Relaxed crystal structures

CeAgGe (P63mc), relaxed in r2SCAN:
{"group": "P6_3mc", "cell": {"a": 4.55, "c": 7.745}, "sites": [["Ce", "2a", 0, 0, 0], ["Ag", "2b", "1/3", "2/3", 0.2291], ["Ge", "2b", "1/3", "2/3", 0.7869]]}

CeIrSi (Pnma), relaxed in r2SCAN:
{"group": "Pnma", "cell": {"a": 7.154, "b": 4.333, "c": 7.315}, "sites": [["Ce", "4c", -0.0163, 0.25, 0.6915], ["Ir", "4c", 0.199, 0.25, 0.0925], ["Si", "4c", 0.3277, 0.25, 0.4167]]}

CeRhSi (Pnma), relaxed in r2SCAN:
{"group": "Pnma", "cell": {"a": 7.407, "b": 4.365, "c": 6.851}, "sites": [["Ce", "4c", -0.0118, 0.25, 0.6612], ["Rh", "4c", 0.133, 0.25, 0.0715], ["Si", "4c", 0.3078, 0.25, 0.3871]]}

CeIrB (P212121), relaxed in r2SCAN:
{"group": "P2_12_12_1", "cell": {"a": 5.203, "b": 6.204, "c": 6.216}, "sites": [["Ce", "4a", 0.1152, 0.1418, 0.1348], ["Ir", "4a", 0.1563, 0.3191, 0.6171], ["B", "4a", 0.1029, 0.5456, 0.8653]]}

ThIrB (P212121), relaxed in r2SCAN:
{"group": "P2_12_12_1", "cell": {"a": 5.314, "b": 6.282, "c": 6.267}, "sites": [["Th", "4a", 0.1216, 0.1441, 0.1466], ["Ir", "4a", 0.1584, 0.3159, 0.6211], ["B", "4a", 0.1009, 0.5414, 0.8763]]}

CeIrBe (P4/nmm), relaxed in r2SCAN:
{"group": "P4/nmm", "origin": 2, "cell": {"a": 3.917, "c": 7.089}, "sites": [["Ce", "2c", 0.25, 0.25, 0.6784], ["Be", "2a", 0.75, 0.25, 0], ["Ir", "2c", 0.25, 0.25, 0.1957]]}

CeIrSi (Pnma), relaxed in r2SCAN:
{"group": "Pnma", "cell": {"a": 7.359, "b": 4.319, "c": 6.991}, "sites": [["Ce", "4c", -0.0119, 0.25, 0.6625], ["Ir", "4c", 0.1379, 0.25, 0.0724], ["Si", "4c", 0.3087, 0.25, 0.3861]]}
